Relaxed structures from a DFT study of these cases:
- butyl(dimethylamino)dimethylsilane adsorbed on bare Ru(0001)
- the reaction SiMe2(nBu)(NMe2) → C8H20NSi* + H* (by C-H scission; SiMe2(nBu)(NMe2) = butyl(dimethylamino)dimethylsilane) on bare Ru(0001)
- the reaction SiMe2(nBu)(NMe2) → SiMe2(nBu)* + NMe2* (SiMe2(nBu)(NMe2) = butyl(dimethylamino)dimethylsilane) on bare Ru(0001)

They can include metastable forms and reference structures, such as a clean host or a free molecule. Learned potentials proposed many of the starting structures, and made any amorphous part.

A slab (C8H21NRu64Si), relaxed in r2SCAN+rVV10 with the first 32 atoms held:
95
Lattice="10.788 0 0 -5.394 9.3427 0 0 0 30" pbc="T T F"
Ru 0 1.557 6
Ru 2.697 1.557 6
Ru 5.394 1.557 6
Ru 8.091 1.557 6
Ru -1.348 3.893 6
Ru 1.348 3.893 6
Ru 4.045 3.893 6
Ru 6.743 3.893 6
Ru -2.697 6.228 6
Ru 0 6.228 6
Ru 2.697 6.228 6
Ru 5.394 6.228 6
Ru -4.045 8.564 6
Ru -1.348 8.564 6
Ru 1.348 8.564 6
Ru 4.045 8.564 6
Ru 1.348 0.779 8.126
Ru 4.045 0.779 8.126
Ru 6.743 0.779 8.126
Ru 9.44 0.779 8.126
Ru 0 3.114 8.126
Ru 2.697 3.114 8.126
Ru 5.394 3.114 8.126
Ru 8.091 3.114 8.126
Ru -1.348 5.45 8.126
Ru 1.348 5.45 8.126
Ru 4.045 5.45 8.126
Ru 6.743 5.45 8.126
Ru -2.697 7.786 8.126
Ru 0 7.786 8.126
Ru 2.697 7.786 8.126
Ru 5.394 7.786 8.126
Ru 1.344 3.893 10.245
Ru -2.697 6.233 10.249
Ru -0.001 6.231 10.248
Ru 2.696 6.234 10.246
Ru 1.35 8.566 10.25
Ru 0.004 1.553 10.265
Ru 2.684 1.553 10.258
Ru 5.393 1.556 10.26
Ru 8.088 1.557 10.259
Ru -1.348 3.894 10.255
Ru 4.043 3.896 10.256
Ru 6.741 3.893 10.251
Ru 5.39 6.229 10.253
Ru -4.047 8.575 10.263
Ru -1.354 8.564 10.25
Ru 4.047 8.566 10.26
Ru 4.062 0.783 12.298
Ru 6.736 0.778 12.307
Ru 9.416 0.785 12.31
Ru -0.025 3.145 12.29
Ru 2.714 3.149 12.285
Ru 5.397 3.126 12.301
Ru 8.083 3.126 12.299
Ru 4.03 5.442 12.297
Ru 6.749 5.43 12.29
Ru -1.353 5.46 12.304
Ru 1.347 5.462 12.296
Ru -2.676 7.764 12.286
Ru -0.002 7.779 12.301
Ru 2.683 7.78 12.302
Ru 5.387 7.773 12.315
Ru 1.349 0.787 12.416
H 5.23 7.169 14.378
H 9.156 1.088 14.497
H 3.615 1.174 14.574
H 2.101 3.009 14.636
N 1.507 0.971 14.729
H 0.345 2.756 14.774
H -2.345 8.868 14.946
H 6.635 0.608 14.976
H 2.963 8.145 14.972
C 2.873 0.583 15.141
C 1.323 2.39 15.107
H -3.942 7.143 15.117
C 5.825 7.505 15.252
H 0.471 7.62 15.286
C 9.366 0.638 15.492
Si -5.081 9.313 15.666
C 2.932 8.896 15.78
C 6.903 0.075 15.904
H 5.384 6.943 16.084
H 3.042 0.798 16.204
H 9.238 1.48 16.186
H 1.406 2.533 16.193
C 0.521 8.289 16.153
H -0.485 8.662 16.346
H 6.854 0.821 16.706
H 3.189 8.351 16.699
H 0.823 7.688 17.017
C 0.768 0.089 17.485
H -3.718 8.874 17.726
H 0.886 1.11 17.852
H 5.347 8.979 18.059

A slab (C8H21NRu64Si), relaxed in r2SCAN+rVV10 with the first 32 atoms held:
95
Lattice="10.788 0 0 -5.394 9.3427 0 0 0 30" pbc="T T F"
Ru 0 1.557 6
Ru 2.697 1.557 6
Ru 5.394 1.557 6
Ru 8.091 1.557 6
Ru -1.348 3.893 6
Ru 1.348 3.893 6
Ru 4.045 3.893 6
Ru 6.743 3.893 6
Ru -2.697 6.228 6
Ru 0 6.228 6
Ru 2.697 6.228 6
Ru 5.394 6.228 6
Ru -4.045 8.564 6
Ru -1.348 8.564 6
Ru 1.348 8.564 6
Ru 4.045 8.564 6
Ru 1.348 0.779 8.126
Ru 4.045 0.779 8.126
Ru 6.743 0.779 8.126
Ru 9.44 0.779 8.126
Ru 0 3.114 8.126
Ru 2.697 3.114 8.126
Ru 5.394 3.114 8.126
Ru 8.091 3.114 8.126
Ru -1.348 5.45 8.126
Ru 1.348 5.45 8.126
Ru 4.045 5.45 8.126
Ru 6.743 5.45 8.126
Ru -2.697 7.786 8.126
Ru 0 7.786 8.126
Ru 2.697 7.786 8.126
Ru 5.394 7.786 8.126
Ru 4.04 3.895 10.249
Ru -0.004 6.233 10.249
Ru 2.693 6.23 10.247
Ru 1.343 8.564 10.247
Ru 4.046 8.564 10.245
Ru 0.007 1.552 10.258
Ru 2.687 1.554 10.264
Ru 5.393 1.558 10.254
Ru 8.088 1.557 10.257
Ru -1.349 3.896 10.26
Ru 1.349 3.891 10.25
Ru 6.741 3.896 10.251
Ru -2.698 6.229 10.259
Ru 5.391 6.232 10.253
Ru -4.045 8.575 10.265
Ru -1.352 8.568 10.26
Ru 4.057 0.786 12.314
Ru 6.753 0.775 12.297
Ru 9.397 0.781 12.286
Ru -0.016 3.133 12.298
Ru 2.702 3.149 12.286
Ru 5.404 3.135 12.29
Ru 8.077 3.118 12.301
Ru 4.037 5.447 12.304
Ru 6.732 5.443 12.298
Ru -1.347 5.451 12.306
Ru 1.352 5.457 12.3
Ru -2.695 7.769 12.31
Ru 0.009 7.783 12.303
Ru 2.684 7.784 12.297
Ru 5.377 7.755 12.29
Ru 1.338 0.781 12.417
H 4.66 0.97 14.388
H -2.816 7.396 14.496
H 9.829 0.323 14.637
H -0.129 2.553 14.578
N 1.102 0.829 14.734
H 5.532 8.273 14.782
H 1.583 2.889 14.946
H -1.131 5.457 14.975
H -0.438 7.853 14.967
C 0.755 2.206 15.144
H 3.866 2.376 15.128
C 5.359 9.304 15.111
C 4.069 1.312 15.263
H 1.27 5.96 15.286
C -2.532 7.804 15.49
Si 2.566 0.296 15.67
C -1.071 7.45 15.776
C -0.806 5.958 15.903
H 4.773 1.213 16.098
H 0.487 2.248 16.208
C 0.666 5.672 16.154
H -3.194 7.269 16.184
H 5.191 9.309 16.197
H 0.847 4.616 16.351
H -1.427 5.542 16.705
H -0.727 7.948 16.694
H 1.033 6.238 17.016
C 2.233 0.617 17.491
H 2.245 1.68 17.74
H 1.296 0.19 17.855
H 3.04 0.147 18.061

A slab (C8H21NRu64Si), relaxed in r2SCAN+rVV10 with the first 32 atoms held:
95
Lattice="10.788 0 0 -5.394 9.3427 0 0 0 30" pbc="T T F"
Ru 0 1.557 6
Ru 2.697 1.557 6
Ru 5.394 1.557 6
Ru 8.091 1.557 6
Ru -1.348 3.893 6
Ru 1.348 3.893 6
Ru 4.045 3.893 6
Ru 6.743 3.893 6
Ru -2.697 6.228 6
Ru 0 6.228 6
Ru 2.697 6.228 6
Ru 5.394 6.228 6
Ru -4.045 8.564 6
Ru -1.348 8.564 6
Ru 1.348 8.564 6
Ru 4.045 8.564 6
Ru 1.348 0.779 8.126
Ru 4.045 0.779 8.126
Ru 6.743 0.779 8.126
Ru 9.44 0.779 8.126
Ru 0 3.114 8.126
Ru 2.697 3.114 8.126
Ru 5.394 3.114 8.126
Ru 8.091 3.114 8.126
Ru -1.348 5.45 8.126
Ru 1.348 5.45 8.126
Ru 4.045 5.45 8.126
Ru 6.743 5.45 8.126
Ru -2.697 7.786 8.126
Ru 0 7.786 8.126
Ru 2.697 7.786 8.126
Ru 5.394 7.786 8.126
Ru -0.004 1.561 10.25
Ru 5.393 1.558 10.245
Ru 8.088 1.555 10.247
Ru 5.39 6.228 10.25
Ru -4.049 8.566 10.249
Ru 2.697 1.555 10.252
Ru -1.346 3.895 10.253
Ru 1.342 3.904 10.269
Ru 4.044 3.897 10.257
Ru 6.738 3.894 10.253
Ru -2.698 6.228 10.25
Ru 0.004 6.223 10.262
Ru 2.687 6.22 10.258
Ru -1.349 8.57 10.26
Ru 1.347 8.565 10.253
Ru 4.041 8.569 10.255
Ru 1.333 0.745 12.289
Ru 4.052 0.758 12.297
Ru 6.738 0.786 12.306
Ru 9.438 0.788 12.304
Ru -0.045 3.104 12.298
Ru 2.706 3.1 12.323
Ru 5.421 3.119 12.3
Ru 8.085 3.11 12.299
Ru -1.378 5.445 12.292
Ru 4.085 5.471 12.285
Ru 6.737 5.453 12.303
Ru -2.71 7.794 12.296
Ru -0.015 7.81 12.293
Ru 2.706 7.803 12.296
Ru 5.396 7.788 12.297
Ru 1.328 5.473 12.418
H 1.995 2.438 14.224
H 3.275 3.755 14.213
H 2.489 7.514 14.576
H 0.13 7.454 14.713
H 5.375 3.12 14.794
H -0.722 3.334 14.828
N 1.358 5.728 14.802
C 2.671 3.064 14.865
H -0.758 5.929 14.912
H 3.46 6.067 14.943
H 3.75 1.21 15.01
C 0.143 6.469 15.206
C 2.516 6.575 15.158
H 6.143 0.905 15.582
C 3.646 2.137 15.597
Si 1.451 4.171 15.739
C 5.031 2.741 15.776
C -0.237 3.399 15.812
H -0.144 2.375 16.186
H 2.489 6.863 16.218
C 6.051 1.737 16.288
H 0.126 6.648 16.292
H 7.039 2.191 16.392
H 4.984 3.621 16.428
H -0.913 3.943 16.476
H 3.239 1.83 16.569
H 5.757 1.328 17.259
C 2.023 4.533 17.484
H 3.059 4.871 17.535
H 1.395 5.277 17.979
H 1.949 3.612 18.069

A slab (C8H21NRu64Si), relaxed in r2SCAN+rVV10 with the first 32 atoms held:
95
Lattice="10.788 0 0 -5.394 9.3427 0 0 0 30" pbc="T T F"
Ru 0 1.557 6
Ru 2.697 1.557 6
Ru 5.394 1.557 6
Ru 8.091 1.557 6
Ru -1.348 3.893 6
Ru 1.348 3.893 6
Ru 4.045 3.893 6
Ru 6.743 3.893 6
Ru -2.697 6.228 6
Ru 0 6.228 6
Ru 2.697 6.228 6
Ru 5.394 6.228 6
Ru -4.045 8.564 6
Ru -1.348 8.564 6
Ru 1.348 8.564 6
Ru 4.045 8.564 6
Ru 1.348 0.779 8.126
Ru 4.045 0.779 8.126
Ru 6.743 0.779 8.126
Ru 9.44 0.779 8.126
Ru 0 3.114 8.126
Ru 2.697 3.114 8.126
Ru 5.394 3.114 8.126
Ru 8.091 3.114 8.126
Ru -1.348 5.45 8.126
Ru 1.348 5.45 8.126
Ru 4.045 5.45 8.126
Ru 6.743 5.45 8.126
Ru -2.697 7.786 8.126
Ru 0 7.786 8.126
Ru 2.697 7.786 8.126
Ru 5.394 7.786 8.126
Ru -0.003 6.231 10.243
Ru 5.392 6.231 10.248
Ru 1.343 8.565 10.244
Ru 0.005 1.554 10.282
Ru 2.682 1.555 10.259
Ru 5.394 1.557 10.255
Ru 8.091 1.557 10.253
Ru -1.351 3.897 10.256
Ru 1.348 3.889 10.257
Ru 4.039 3.893 10.25
Ru 6.741 3.894 10.251
Ru -2.695 6.226 10.262
Ru 2.693 6.228 10.252
Ru -4.054 8.577 10.259
Ru -1.349 8.567 10.252
Ru 4.048 8.567 10.25
Ru 4.076 0.792 12.287
Ru 6.735 0.779 12.3
Ru 9.417 0.769 12.306
Ru -0.007 3.135 12.32
Ru 2.709 3.138 12.295
Ru 5.395 3.121 12.296
Ru 8.062 3.122 12.295
Ru 6.733 5.436 12.295
Ru -1.353 5.457 12.301
Ru 1.359 5.468 12.297
Ru 4.043 5.453 12.303
Ru -2.698 7.775 12.302
Ru 0.012 7.791 12.298
Ru 2.683 7.779 12.292
Ru 5.365 7.76 12.287
Ru 1.35 0.763 12.425
H -2.427 8.209 14.333
H 0.264 3.487 14.387
H 9.035 0.666 14.64
H 3.745 1.038 14.65
N 1.698 0.503 14.84
H -1.148 5.474 14.763
H -4.101 7.75 14.846
H -1.39 3.093 14.931
H 2.655 2.4 14.96
C -3.276 8.442 15.022
H 1.371 5.603 15.072
H 4.208 8.401 15.11
C 2.85 1.354 15.209
C -0.437 3.518 15.263
C 9.518 0.094 15.448
C -0.633 4.987 15.613
C 0.66 5.73 15.9
Si 0.339 0.826 16.011
H 0.488 6.803 16.006
H -2.857 8.266 16.022
H 8.816 0.114 16.29
H 3.093 1.27 16.279
C 0.169 2.655 16.363
H -1.326 5.066 16.46
H 1.132 3.059 16.691
H 1.144 5.372 16.812
H -0.484 2.702 17.247
C 0.785 0.015 17.644
H -4.649 8.268 17.593
H 1.769 0.3 18.021
H 0.05 0.331 18.388

A slab (C8H21NRu64Si), relaxed in r2SCAN+rVV10 with the first 32 atoms held:
95
Lattice="10.788 0 0 -5.394 9.3427 0 0 0 30" pbc="T T F"
Ru 0 1.557 6
Ru 2.697 1.557 6
Ru 5.394 1.557 6
Ru 8.091 1.557 6
Ru -1.348 3.893 6
Ru 1.348 3.893 6
Ru 4.045 3.893 6
Ru 6.743 3.893 6
Ru -2.697 6.228 6
Ru 0 6.228 6
Ru 2.697 6.228 6
Ru 5.394 6.228 6
Ru -4.045 8.564 6
Ru -1.348 8.564 6
Ru 1.348 8.564 6
Ru 4.045 8.564 6
Ru 1.348 0.779 8.126
Ru 4.045 0.779 8.126
Ru 6.743 0.779 8.126
Ru 9.44 0.779 8.126
Ru 0 3.114 8.126
Ru 2.697 3.114 8.126
Ru 5.394 3.114 8.126
Ru 8.091 3.114 8.126
Ru -1.348 5.45 8.126
Ru 1.348 5.45 8.126
Ru 4.045 5.45 8.126
Ru 6.743 5.45 8.126
Ru -2.697 7.786 8.126
Ru 0 7.786 8.126
Ru 2.697 7.786 8.126
Ru 5.394 7.786 8.126
Ru 1.348 3.891 10.249
Ru -0.005 1.56 10.251
Ru 2.699 1.559 10.253
Ru 5.389 1.559 10.257
Ru 8.088 1.56 10.258
Ru -1.349 3.895 10.256
Ru 4.042 3.894 10.254
Ru 6.74 3.893 10.255
Ru -2.698 6.232 10.257
Ru -0.004 6.231 10.253
Ru 2.696 6.229 10.252
Ru 5.39 6.232 10.259
Ru -4.047 8.559 10.257
Ru -1.351 8.567 10.253
Ru 1.344 8.564 10.251
Ru 4.048 8.564 10.251
Ru 1.336 0.783 12.324
Ru 4.055 0.787 12.299
Ru 6.74 0.783 12.304
Ru 9.42 0.779 12.298
Ru -0.02 3.136 12.298
Ru 2.71 3.132 12.307
Ru 5.383 3.105 12.302
Ru 8.097 3.102 12.301
Ru -1.329 5.447 12.298
Ru 1.343 5.447 12.305
Ru 6.733 5.449 12.323
Ru 4.026 5.457 12.301
Ru -2.684 7.789 12.314
Ru 0.002 7.785 12.302
Ru 2.701 7.787 12.304
Ru 5.364 7.789 12.297
H 1.377 1.054 14.236
H 6.559 5.711 14.387
H -2.854 7.834 14.581
H 5.217 0.542 15.004
H 3.103 2.718 15.125
H 7.866 4.808 15.191
H 5.734 3.55 15.321
C 1.165 0.828 15.354
C 6.932 5.348 15.382
H -1.603 6.906 15.384
H -4.63 9.161 15.395
H 0.381 1.555 15.593
C -2.506 7.496 15.585
C 5.171 0.177 16.037
C 5.878 4.426 15.961
H 4.915 4.935 16.048
N 2.338 1.007 16.114
C 2.796 2.382 16.135
H 0.445 8.655 16.098
C -3.574 6.598 16.207
H 6.276 7.148 16.353
H 2 3.053 16.476
Si -1.961 9.039 16.517
H 5.579 0.958 16.683
H 3.654 2.497 16.797
H 6.173 4.075 16.955
H -3.25 6.286 17.208
C -2.026 8.735 18.361
H -1.344 7.932 18.655
H -3.032 8.462 18.686
H 3.662 0.291 18.908

A slab (C8H21NRu64Si), relaxed in r2SCAN+rVV10 with the first 32 atoms held:
95
Lattice="10.788 0 0 -5.394 9.3427 0 0 0 30" pbc="T T F"
Ru 0 1.557 6
Ru 2.697 1.557 6
Ru 5.394 1.557 6
Ru 8.091 1.557 6
Ru -1.348 3.893 6
Ru 1.348 3.893 6
Ru 4.045 3.893 6
Ru 6.743 3.893 6
Ru -2.697 6.228 6
Ru 0 6.228 6
Ru 2.697 6.228 6
Ru 5.394 6.228 6
Ru -4.045 8.564 6
Ru -1.348 8.564 6
Ru 1.348 8.564 6
Ru 4.045 8.564 6
Ru 1.348 0.779 8.126
Ru 4.045 0.779 8.126
Ru 6.743 0.779 8.126
Ru 9.44 0.779 8.126
Ru 0 3.114 8.126
Ru 2.697 3.114 8.126
Ru 5.394 3.114 8.126
Ru 8.091 3.114 8.126
Ru -1.348 5.45 8.126
Ru 1.348 5.45 8.126
Ru 4.045 5.45 8.126
Ru 6.743 5.45 8.126
Ru -2.697 7.786 8.126
Ru 0 7.786 8.126
Ru 2.697 7.786 8.126
Ru 5.394 7.786 8.126
Ru 5.394 1.554 10.25
Ru 8.086 1.555 10.246
Ru -1.351 3.896 10.245
Ru 6.739 3.893 10.247
Ru 5.39 6.227 10.248
Ru -0.005 1.558 10.257
Ru 2.697 1.559 10.26
Ru 1.346 3.905 10.257
Ru 4.043 3.898 10.25
Ru -2.697 6.227 10.254
Ru 0.006 6.227 10.264
Ru 2.687 6.224 10.263
Ru -4.046 8.565 10.252
Ru -1.351 8.567 10.259
Ru 1.347 8.564 10.261
Ru 4.045 8.568 10.252
Ru 1.34 0.771 12.301
Ru 4.043 0.786 12.305
Ru 6.739 0.796 12.302
Ru 9.44 0.798 12.297
Ru -0.021 3.082 12.286
Ru 2.701 3.098 12.297
Ru 5.399 3.12 12.302
Ru 8.079 3.109 12.296
Ru 4.076 5.44 12.285
Ru 6.731 5.45 12.305
Ru -1.387 5.455 12.29
Ru -2.712 7.785 12.299
Ru -0.021 7.802 12.31
Ru 2.707 7.799 12.316
Ru 5.416 7.789 12.289
Ru 1.34 5.444 12.414
H 3.127 8.251 14.343
H -0.408 7.892 14.495
H 2.145 3.298 14.589
H -0.203 3.692 14.651
N 1.264 5.225 14.734
H -0.862 5.339 14.782
H 3.289 4.616 14.945
H 6.574 0.38 14.966
H 4.151 0.973 14.966
C 2.285 4.24 15.149
C -0.056 4.677 15.117
H 3.978 6.862 15.068
C 3.155 7.563 15.217
H 5.784 2.806 15.277
C 0.092 7.933 15.487
Si 1.537 6.764 15.659
C 5.907 0.033 15.773
C 4.746 1.007 15.895
H 3.438 8.233 16.038
C 5.231 2.426 16.144
H 2.19 3.994 16.215
H -0.135 4.539 16.204
H -0.699 7.623 16.184
H 4.404 3.11 16.339
H 6.507 0.084 16.693
H 4.073 0.677 16.696
H 5.901 2.464 17.008
C 1.676 6.324 17.481
H 2.622 5.834 17.719
H 0.864 5.696 17.85
H 1.644 7.256 18.053

A slab (C8H21NRu64Si), relaxed in r2SCAN+rVV10 with the first 32 atoms held:
95
Lattice="10.788 0 0 -5.394 9.3427 0 0 0 30" pbc="T T F"
Ru 0 1.557 6
Ru 2.697 1.557 6
Ru 5.394 1.557 6
Ru 8.091 1.557 6
Ru -1.348 3.893 6
Ru 1.348 3.893 6
Ru 4.045 3.893 6
Ru 6.743 3.893 6
Ru -2.697 6.228 6
Ru 0 6.228 6
Ru 2.697 6.228 6
Ru 5.394 6.228 6
Ru -4.045 8.564 6
Ru -1.348 8.564 6
Ru 1.348 8.564 6
Ru 4.045 8.564 6
Ru 1.348 0.779 8.126
Ru 4.045 0.779 8.126
Ru 6.743 0.779 8.126
Ru 9.44 0.779 8.126
Ru 0 3.114 8.126
Ru 2.697 3.114 8.126
Ru 5.394 3.114 8.126
Ru 8.091 3.114 8.126
Ru -1.348 5.45 8.126
Ru 1.348 5.45 8.126
Ru 4.045 5.45 8.126
Ru 6.743 5.45 8.126
Ru -2.697 7.786 8.126
Ru 0 7.786 8.126
Ru 2.697 7.786 8.126
Ru 5.394 7.786 8.126
Ru 2.687 1.549 10.247
Ru 5.39 1.548 10.247
Ru 1.338 3.903 10.248
Ru 4.045 3.909 10.247
Ru -1.352 8.561 10.228
Ru 1.343 8.567 10.243
Ru 4.047 8.572 10.243
Ru 0.008 1.554 10.259
Ru 8.087 1.559 10.258
Ru -1.349 3.893 10.257
Ru 6.745 3.904 10.256
Ru -2.701 6.23 10.254
Ru 0.002 6.232 10.254
Ru 2.697 6.228 10.252
Ru 5.39 6.23 10.256
Ru -4.039 8.572 10.257
Ru 4.04 0.84 12.323
Ru 6.756 0.759 12.326
Ru 9.422 0.775 12.312
Ru -0.012 3.148 12.295
Ru 2.713 3.139 12.295
Ru 5.385 3.113 12.307
Ru 8.095 3.142 12.326
Ru -1.351 5.45 12.301
Ru 1.334 5.472 12.3
Ru 4.048 5.495 12.3
Ru 6.752 5.467 12.301
Ru -2.68 7.767 12.288
Ru 0.002 7.79 12.286
Ru 2.701 7.773 12.3
Ru 5.378 7.78 12.288
Ru 1.338 0.757 12.403
H 8.082 1.58 13.397
C 3.9 2.196 14.021
H 3.131 3.055 14.166
H 4.828 2.649 14.449
N 1.409 0.758 14.716
H -0.513 1.628 14.838
H -1.527 8.044 14.827
H 5.933 0.162 14.909
H 0.817 2.801 14.855
H -3.874 7.984 14.926
H 5.273 8.652 14.903
H 0.696 7.038 15.149
C 0.497 1.817 15.213
H 2.774 8.414 15.163
Si 3.127 1.036 15.276
C -4.492 8.818 15.261
C -1.369 8.777 15.63
C 0.139 9 15.804
C 0.914 7.702 15.998
C 2.415 7.932 16.081
H 2.964 6.995 16.195
H 0.467 1.829 16.309
H -4.511 8.84 16.36
H -1.788 8.336 16.544
H 5.729 0.332 16.647
H 2.626 2.958 16.82
C 3.051 1.956 16.912
H 0.55 7.186 16.894
H 2.672 8.586 16.921
H 4.071 2.067 17.291
H 2.481 1.411 17.669

A slab (C8H21NRu64Si), relaxed in r2SCAN+rVV10 with the first 32 atoms held:
95
Lattice="10.788 0 0 -5.394 9.3427 0 0 0 30" pbc="T T F"
Ru 0 1.557 6
Ru 2.697 1.557 6
Ru 5.394 1.557 6
Ru 8.091 1.557 6
Ru -1.348 3.893 6
Ru 1.348 3.893 6
Ru 4.045 3.893 6
Ru 6.743 3.893 6
Ru -2.697 6.228 6
Ru 0 6.228 6
Ru 2.697 6.228 6
Ru 5.394 6.228 6
Ru -4.045 8.564 6
Ru -1.348 8.564 6
Ru 1.348 8.564 6
Ru 4.045 8.564 6
Ru 1.348 0.779 8.126
Ru 4.045 0.779 8.126
Ru 6.743 0.779 8.126
Ru 9.44 0.779 8.126
Ru 0 3.114 8.126
Ru 2.697 3.114 8.126
Ru 5.394 3.114 8.126
Ru 8.091 3.114 8.126
Ru -1.348 5.45 8.126
Ru 1.348 5.45 8.126
Ru 4.045 5.45 8.126
Ru 6.743 5.45 8.126
Ru -2.697 7.786 8.126
Ru 0 7.786 8.126
Ru 2.697 7.786 8.126
Ru 5.394 7.786 8.126
Ru -0.008 1.562 10.243
Ru 2.695 1.558 10.249
Ru -0.001 6.215 10.247
Ru 2.686 6.238 10.239
Ru -4.05 8.559 10.235
Ru 1.359 8.577 10.249
Ru 5.396 1.558 10.262
Ru 8.082 1.558 10.259
Ru -1.349 3.898 10.258
Ru 1.335 3.892 10.25
Ru 4.042 3.896 10.267
Ru 6.738 3.894 10.252
Ru -2.695 6.229 10.259
Ru 5.389 6.232 10.26
Ru -1.365 8.574 10.252
Ru 4.038 8.572 10.254
Ru 1.361 0.783 12.325
Ru 4.047 0.804 12.3
Ru 6.726 0.805 12.307
Ru 9.44 0.788 12.319
Ru -0.014 3.132 12.297
Ru 2.7 3.102 12.301
Ru 5.405 3.109 12.301
Ru 8.075 3.138 12.301
Ru -1.369 5.434 12.303
Ru 4.079 5.446 12.295
Ru 6.756 5.452 12.304
Ru -2.732 7.775 12.297
Ru -0.035 7.805 12.272
Ru 5.411 7.783 12.288
Ru 1.364 5.492 12.363
Ru 2.656 7.739 12.362
N 1.975 6.632 14.06
H 9.308 0.463 14.343
H 0.1 7.674 14.337
H 3.822 5.58 14.415
Si 1.713 0.924 14.728
H 6.877 0.854 14.853
H 2.889 3.145 14.889
C 0.909 7.168 14.906
C 3.009 6.106 14.954
H 4.121 0.282 15.086
H -1.024 2.031 15.069
H 1.166 3.345 15.229
H -2.315 8.199 15.197
C 9.652 0.963 15.293
C 2.022 2.68 15.382
C -2.243 9.262 15.449
H 0.421 6.364 15.47
H 3.483 6.92 15.516
H 7.277 2.416 15.553
H 1.297 7.921 15.602
H 5.511 8.58 15.631
C 0.185 0.331 15.698
H 2.583 5.377 15.653
C 7.191 1.351 15.786
C 8.508 0.781 16.285
H 3.148 0.015 16.542
H 6.382 1.222 16.51
H 2.25 2.645 16.455
H 3.009 9.057 16.518
H 0.39 0.566 16.754
H 8.792 1.267 17.227
